Relaxed structures from a DFT study of benzene adsorbed on hydroxylated anatase TiO2(001), with 4.7 terminal OH per nm²

They can include metastable forms and reference structures, such as a clean host or a free molecule. Learned potentials proposed many of the starting structures, and made any amorphous part.

A slab (C6H18O78Ti36), relaxed in r2SCAN+rVV10 with the first 63 atoms held:
138
Lattice="11.3252 0 0 0 11.3252 0 0 0 33" pbc="T T F"
H 8.209 0.358 5
H 1.219 0.565 5.51
H 5.074 3.08 5.616
O 7.602 0.597 5.709
H 11.316 2.146 5.725
O 0.296 0.587 5.818
O 3.492 0.589 5.821
H 3.692 1.567 5.768
H 7.426 2.144 5.76
O 11.254 3.138 5.788
O 4.137 3.077 5.883
O 7.269 3.125 5.881
O 0.017 5.879 6.621
O 3.733 5.895 6.627
O 7.56 5.909 6.598
O 11.28 9.149 6.622
O 3.805 9.166 6.598
O 7.571 9.197 6.658
Ti 11.31 4.165 7.205
Ti 3.755 10.856 7.22
Ti 7.536 10.867 7.233
Ti 3.772 4.221 7.28
Ti 7.527 4.213 7.252
Ti 11.322 10.812 7.269
Ti -0.001 7.499 7.414
Ti 3.772 7.538 7.405
Ti 7.549 7.511 7.417
O 9.453 11.131 7.65
O 5.666 11.151 7.643
O 1.909 3.917 7.657
O 9.411 4.004 7.693
O 5.644 4.198 7.778
O 5.663 7.532 7.775
O 9.434 7.519 7.785
O 1.884 7.566 7.78
O 1.871 10.9 7.752
O 3.765 3.738 9.233
O 7.541 3.722 9.218
O 11.323 3.737 9.187
O 7.551 11.246 9.197
O 11.315 11.25 9.237
O 3.781 11.277 9.204
O 3.774 7.502 9.328
O 7.546 7.479 9.333
O 11.324 7.494 9.337
Ti 1.874 3.714 9.639
Ti 9.431 3.734 9.633
Ti 5.655 11.305 9.639
Ti 9.438 11.298 9.65
Ti 5.659 3.75 9.663
Ti 1.887 7.501 9.727
Ti 5.658 7.518 9.728
Ti 9.437 7.51 9.728
Ti 1.89 11.271 9.658
O 1.877 1.839 10.058
O 5.665 1.846 10.059
O 9.434 1.844 10.06
O 1.883 5.615 10.093
O 5.657 5.631 10.125
O 9.435 5.617 10.103
O 1.894 9.389 10.119
O 5.66 9.404 10.093
O 9.427 9.398 10.096
O 5.645 11.285 11.607
O 9.447 11.295 11.639
O 1.883 3.723 11.67
O 5.668 3.723 11.694
O 9.414 3.726 11.675
O 1.883 7.511 11.672
O 5.66 7.518 11.698
O 9.431 7.508 11.689
O 1.879 11.292 11.657
Ti 1.883 9.412 12.04
Ti 5.658 9.409 12.031
Ti 9.434 9.415 12.031
Ti 5.654 1.829 12.081
Ti 1.887 1.86 12.106
Ti 9.428 1.868 12.093
Ti 1.881 5.609 12.094
Ti 5.667 5.59 12.124
Ti 9.427 5.6 12.124
O 3.769 9.411 12.437
O 7.547 9.414 12.424
O 11.323 9.381 12.438
O 3.767 1.838 12.528
O 7.548 1.803 12.505
O 11.313 1.835 12.537
O 3.778 5.623 12.53
O 11.32 5.585 12.533
O 7.537 5.627 12.576
O 5.667 1.445 13.981
O 1.893 6.008 13.992
O 1.879 9.415 14
O 9.436 9.421 13.98
O 5.661 9.457 13.983
O 1.889 1.704 14.077
O 9.406 1.733 14.084
O 5.63 5.787 14.12
O 9.447 5.837 14.069
Ti 7.548 9.402 14.346
Ti 3.772 9.423 14.354
Ti 11.322 9.397 14.352
Ti 3.785 1.412 14.512
Ti 7.543 1.39 14.479
Ti 11.318 1.456 14.505
Ti 0.006 6.055 14.502
Ti 3.77 6.093 14.483
Ti 7.555 6.053 14.564
O 11.3 11.118 15.045
O 3.796 7.773 15.127
O 7.539 7.772 15.131
O 11.296 7.756 15.11
O 7.594 11.052 15.138
O 3.74 11.053 15.159
O 4.054 2.476 15.912
O 7.185 2.505 15.899
O 0.238 5.005 15.915
O 3.413 4.962 15.901
H 3.848 3.454 15.972
O 7.608 5.054 16.005
O 11.299 2.458 16.054
H 0.084 4.032 16.07
H 7.547 4.063 16.058
H 2.469 4.95 16.14
H 6.244 2.508 16.153
H 0.006 1.941 16.873
H 1.554 8.53 17.27
H 10.426 8.494 17.555
C 1.039 9.419 17.618
C 10.98 9.398 17.78
H 2.832 10.596 17.776
C 1.758 10.574 17.908
C 10.315 10.532 18.232
C 1.094 0.379 18.375
H 9.239 10.517 18.358
C 11.036 0.357 18.539
H 1.66 1.271 18.622
H 10.518 1.229 18.927

A slab (C6H18O78Ti36), relaxed in r2SCAN+rVV10 with the first 63 atoms held:
138
Lattice="11.3252 0 0 0 11.3252 0 0 0 33" pbc="T T F"
H 8.209 0.358 5
H 1.219 0.565 5.51
H 5.074 3.08 5.616
O 7.602 0.597 5.709
H 11.316 2.146 5.725
O 0.296 0.587 5.818
O 3.492 0.589 5.821
H 3.692 1.567 5.768
H 7.426 2.144 5.76
O 11.254 3.138 5.788
O 4.137 3.077 5.883
O 7.269 3.125 5.881
O 0.017 5.879 6.621
O 3.733 5.895 6.627
O 7.56 5.909 6.598
O 11.28 9.149 6.622
O 3.805 9.166 6.598
O 7.571 9.197 6.658
Ti 11.31 4.165 7.205
Ti 3.755 10.856 7.22
Ti 7.536 10.867 7.233
Ti 3.772 4.221 7.28
Ti 7.527 4.213 7.252
Ti 11.322 10.812 7.269
Ti -0.001 7.499 7.414
Ti 3.772 7.538 7.405
Ti 7.549 7.511 7.417
O 9.453 11.131 7.65
O 5.666 11.151 7.643
O 1.909 3.917 7.657
O 9.411 4.004 7.693
O 5.644 4.198 7.778
O 5.663 7.532 7.775
O 9.434 7.519 7.785
O 1.884 7.566 7.78
O 1.871 10.9 7.752
O 3.765 3.738 9.233
O 7.541 3.722 9.218
O 11.323 3.737 9.187
O 7.551 11.246 9.197
O 11.315 11.25 9.237
O 3.781 11.277 9.204
O 3.774 7.502 9.328
O 7.546 7.479 9.333
O 11.324 7.494 9.337
Ti 1.874 3.714 9.639
Ti 9.431 3.734 9.633
Ti 5.655 11.305 9.639
Ti 9.438 11.298 9.65
Ti 5.659 3.75 9.663
Ti 1.887 7.501 9.727
Ti 5.658 7.518 9.728
Ti 9.437 7.51 9.728
Ti 1.89 11.271 9.658
O 1.877 1.839 10.058
O 5.665 1.846 10.059
O 9.434 1.844 10.06
O 1.883 5.615 10.093
O 5.657 5.631 10.125
O 9.435 5.617 10.103
O 1.894 9.389 10.119
O 5.66 9.404 10.093
O 9.427 9.398 10.096
O 5.648 11.285 11.607
O 9.444 11.294 11.638
O 1.881 3.723 11.67
O 5.667 3.723 11.694
O 9.418 3.726 11.676
O 1.882 7.511 11.672
O 5.656 7.518 11.698
O 9.43 7.508 11.688
O 1.875 11.292 11.657
Ti 1.88 9.413 12.042
Ti 5.653 9.409 12.031
Ti 9.431 9.415 12.03
Ti 5.653 1.829 12.081
Ti 1.887 1.861 12.106
Ti 9.43 1.866 12.095
Ti 1.88 5.61 12.095
Ti 5.666 5.589 12.125
Ti 9.428 5.6 12.125
O 3.765 9.415 12.437
O 7.544 9.407 12.422
O 11.319 9.379 12.438
O 3.767 1.836 12.527
O 7.55 1.808 12.506
O 11.314 1.831 12.539
O 3.777 5.621 12.53
O 11.32 5.587 12.536
O 7.537 5.626 12.576
O 5.668 1.444 13.979
O 1.893 6.011 13.993
O 1.875 9.41 13.999
O 9.432 9.426 13.979
O 5.657 9.458 13.981
O 1.89 1.717 14.079
O 9.408 1.715 14.086
O 5.631 5.787 14.118
O 9.448 5.849 14.069
Ti 7.542 9.399 14.341
Ti 3.767 9.426 14.356
Ti 11.313 9.397 14.353
Ti 3.786 1.415 14.513
Ti 7.543 1.387 14.476
Ti 0 1.452 14.508
Ti 0.007 6.062 14.505
Ti 3.769 6.095 14.484
Ti 7.554 6.053 14.562
O 3.799 7.774 15.124
O 7.537 7.772 15.135
O 11.301 7.763 15.124
O 7.579 11.049 15.131
O 11.319 11.114 15.054
O 3.731 11.056 15.161
O 4.072 2.485 15.904
O 7.188 2.497 15.905
O 0.232 5.003 15.91
O 3.417 4.965 15.904
H 3.859 3.462 15.969
O 7.61 5.048 15.999
O 11.298 2.457 16.055
H 0.077 4.03 16.066
H 7.542 4.057 16.051
H 6.244 2.504 16.151
H 2.475 4.951 16.151
H 11.13 1.954 16.867
H 9.486 8.612 17.286
H 0.603 8.494 17.634
C 10.023 9.486 17.64
C 0.076 9.418 17.838
H 8.269 10.724 17.753
C 9.34 10.666 17.907
C 0.769 10.531 18.299
C 10.03 0.453 18.381
H 1.841 10.48 18.452
C 0.083 0.384 18.578
H 9.488 1.364 18.611
H 0.622 1.242 18.969

A slab (C6H18O78Ti36), relaxed in r2SCAN+rVV10 with the first 63 atoms held:
138
Lattice="11.3252 0 0 0 11.3252 0 0 0 33" pbc="T T F"
H 8.209 0.358 5
H 1.219 0.565 5.51
H 5.074 3.08 5.616
O 7.602 0.597 5.709
H 11.316 2.146 5.725
O 0.296 0.587 5.818
O 3.492 0.589 5.821
H 3.692 1.567 5.768
H 7.426 2.144 5.76
O 11.254 3.138 5.788
O 4.137 3.077 5.883
O 7.269 3.125 5.881
O 0.017 5.879 6.621
O 3.733 5.895 6.627
O 7.56 5.909 6.598
O 11.28 9.149 6.622
O 3.805 9.166 6.598
O 7.571 9.197 6.658
Ti 11.31 4.165 7.205
Ti 3.755 10.856 7.22
Ti 7.536 10.867 7.233
Ti 3.772 4.221 7.28
Ti 7.527 4.213 7.252
Ti 11.322 10.812 7.269
Ti -0.001 7.499 7.414
Ti 3.772 7.538 7.405
Ti 7.549 7.511 7.417
O 9.453 11.131 7.65
O 5.666 11.151 7.643
O 1.909 3.917 7.657
O 9.411 4.004 7.693
O 5.644 4.198 7.778
O 5.663 7.532 7.775
O 9.434 7.519 7.785
O 1.884 7.566 7.78
O 1.871 10.9 7.752
O 3.765 3.738 9.233
O 7.541 3.722 9.218
O 11.323 3.737 9.187
O 7.551 11.246 9.197
O 11.315 11.25 9.237
O 3.781 11.277 9.204
O 3.774 7.502 9.328
O 7.546 7.479 9.333
O 11.324 7.494 9.337
Ti 1.874 3.714 9.639
Ti 9.431 3.734 9.633
Ti 5.655 11.305 9.639
Ti 9.438 11.298 9.65
Ti 5.659 3.75 9.663
Ti 1.887 7.501 9.727
Ti 5.658 7.518 9.728
Ti 9.437 7.51 9.728
Ti 1.89 11.271 9.658
O 1.877 1.839 10.058
O 5.665 1.846 10.059
O 9.434 1.844 10.06
O 1.883 5.615 10.093
O 5.657 5.631 10.125
O 9.435 5.617 10.103
O 1.894 9.389 10.119
O 5.66 9.404 10.093
O 9.427 9.398 10.096
O 5.651 11.285 11.606
O 9.446 11.294 11.639
O 1.885 3.723 11.669
O 5.669 3.723 11.694
O 9.418 3.726 11.676
O 1.885 7.511 11.673
O 5.659 7.518 11.698
O 9.432 7.508 11.688
O 1.878 11.292 11.657
Ti 1.883 9.413 12.042
Ti 5.657 9.409 12.031
Ti 9.433 9.415 12.03
Ti 5.656 1.828 12.081
Ti 1.89 1.861 12.106
Ti 9.431 1.867 12.095
Ti 1.882 5.609 12.095
Ti 5.668 5.589 12.124
Ti 9.43 5.6 12.124
O 3.768 9.416 12.438
O 7.546 9.409 12.424
O 11.321 9.38 12.438
O 3.77 1.835 12.527
O 7.551 1.807 12.507
O 11.316 1.833 12.538
O 3.78 5.622 12.53
O 11.321 5.586 12.534
O 7.539 5.627 12.576
O 5.67 1.439 13.979
O 1.895 6.003 13.994
O 1.878 9.41 13.999
O 9.435 9.426 13.98
O 5.66 9.457 13.983
O 1.893 1.716 14.078
O 9.41 1.719 14.086
O 5.633 5.788 14.119
O 9.449 5.844 14.069
Ti 7.546 9.4 14.345
Ti 3.77 9.425 14.356
Ti 11.317 9.397 14.352
Ti 3.788 1.413 14.512
Ti 7.545 1.387 14.478
Ti 0.001 1.454 14.506
Ti 0.008 6.057 14.504
Ti 3.772 6.093 14.483
Ti 7.557 6.053 14.563
O 11.32 11.116 15.049
O 3.798 7.772 15.124
O 7.543 7.773 15.137
O 11.304 7.758 15.114
O 7.587 11.049 15.138
O 3.731 11.055 15.163
O 4.07 2.483 15.904
O 7.188 2.5 15.902
O 0.233 5.006 15.916
O 3.421 4.965 15.905
H 3.858 3.46 15.97
O 7.612 5.05 16.001
H 6.243 2.506 16.147
O 11.306 2.457 16.054
H 0.082 4.033 16.07
H 7.547 4.059 16.054
H 2.479 4.952 16.151
H 11.182 1.95 16.87
H 9.71 8.517 17.29
H 0.838 8.489 17.567
C 10.223 9.408 17.634
C 0.283 9.392 17.791
H 8.428 10.579 17.802
C 9.503 10.561 17.927
C 0.947 10.528 18.24
C 10.165 0.37 18.39
H 2.023 10.518 18.359
C 0.225 0.352 18.548
H 9.597 1.259 18.642
H 0.742 1.226 18.93

A slab (C6H18O78Ti36), relaxed in r2SCAN+rVV10 with the first 63 atoms held:
138
Lattice="11.3252 0 0 0 11.3252 0 0 0 33" pbc="T T F"
H 8.209 0.358 5
H 1.219 0.565 5.51
H 5.074 3.08 5.616
O 7.602 0.597 5.709
H 11.316 2.146 5.725
O 0.296 0.587 5.818
O 3.492 0.589 5.821
H 3.692 1.567 5.768
H 7.426 2.144 5.76
O 11.254 3.138 5.788
O 4.137 3.077 5.883
O 7.269 3.125 5.881
O 0.017 5.879 6.621
O 3.733 5.895 6.627
O 7.56 5.909 6.598
O 11.28 9.149 6.622
O 3.805 9.166 6.598
O 7.571 9.197 6.658
Ti 11.31 4.165 7.205
Ti 3.755 10.856 7.22
Ti 7.536 10.867 7.233
Ti 3.772 4.221 7.28
Ti 7.527 4.213 7.252
Ti 11.322 10.812 7.269
Ti -0.001 7.499 7.414
Ti 3.772 7.538 7.405
Ti 7.549 7.511 7.417
O 9.453 11.131 7.65
O 5.666 11.151 7.643
O 1.909 3.917 7.657
O 9.411 4.004 7.693
O 5.644 4.198 7.778
O 5.663 7.532 7.775
O 9.434 7.519 7.785
O 1.884 7.566 7.78
O 1.871 10.9 7.752
O 3.765 3.738 9.233
O 7.541 3.722 9.218
O 11.323 3.737 9.187
O 7.551 11.246 9.197
O 11.315 11.25 9.237
O 3.781 11.277 9.204
O 3.774 7.502 9.328
O 7.546 7.479 9.333
O 11.324 7.494 9.337
Ti 1.874 3.714 9.639
Ti 9.431 3.734 9.633
Ti 5.655 11.305 9.639
Ti 9.438 11.298 9.65
Ti 5.659 3.75 9.663
Ti 1.887 7.501 9.727
Ti 5.658 7.518 9.728
Ti 9.437 7.51 9.728
Ti 1.89 11.271 9.658
O 1.877 1.839 10.058
O 5.665 1.846 10.059
O 9.434 1.844 10.06
O 1.883 5.615 10.093
O 5.657 5.631 10.125
O 9.435 5.617 10.103
O 1.894 9.389 10.119
O 5.66 9.404 10.093
O 9.427 9.398 10.096
O 5.645 11.285 11.606
O 9.446 11.295 11.639
O 1.881 3.723 11.671
O 5.667 3.723 11.694
O 9.415 3.726 11.675
O 1.883 7.511 11.672
O 5.66 7.518 11.698
O 9.429 7.508 11.688
O 1.878 11.292 11.656
Ti 1.883 9.412 12.041
Ti 5.658 9.409 12.031
Ti 9.433 9.415 12.031
Ti 5.653 1.829 12.081
Ti 1.886 1.859 12.107
Ti 9.427 1.868 12.094
Ti 1.879 5.609 12.095
Ti 5.667 5.589 12.124
Ti 9.428 5.601 12.125
O 3.769 9.411 12.437
O 7.546 9.414 12.425
O 11.322 9.379 12.437
O 3.766 1.839 12.529
O 7.547 1.804 12.506
O 11.312 1.834 12.538
O 3.778 5.623 12.53
O 11.319 5.588 12.536
O 7.537 5.625 12.577
O 5.666 1.442 13.981
O 1.892 6.011 13.993
O 1.879 9.418 13.999
O 9.436 9.418 13.98
O 5.66 9.46 13.983
O 1.887 1.7 14.078
O 9.405 1.731 14.084
O 5.63 5.788 14.12
O 9.448 5.849 14.069
Ti 7.547 9.402 14.347
Ti 3.772 9.424 14.354
Ti 11.321 9.399 14.352
Ti 3.784 1.411 14.512
Ti 7.542 1.39 14.479
Ti 11.316 1.455 14.506
Ti 0.006 6.063 14.505
Ti 3.77 6.094 14.483
Ti 7.555 6.054 14.564
O 3.796 7.773 15.127
O 7.535 7.773 15.133
O 11.302 7.764 15.123
O 7.594 11.052 15.139
O 11.297 11.116 15.05
O 3.739 11.052 15.163
O 4.053 2.476 15.912
O 7.183 2.506 15.899
O 0.234 5.008 15.913
O 3.414 4.962 15.901
H 3.846 3.454 15.971
O 7.61 5.053 16.003
O 11.297 2.46 16.052
H 0.081 4.034 16.066
H 7.547 4.062 16.057
H 2.47 4.952 16.142
H 6.241 2.509 16.151
H 0.017 1.95 16.875
H 1.674 8.691 17.316
H 10.553 8.494 17.602
C 1.102 9.543 17.67
C 11.048 9.43 17.832
H 2.815 10.832 17.837
C 1.744 10.739 17.97
C 10.309 10.517 18.286
C 1.008 0.496 18.445
H 9.236 10.432 18.407
C 10.952 0.386 18.601
H 1.516 1.419 18.704
H 10.378 1.223 18.984
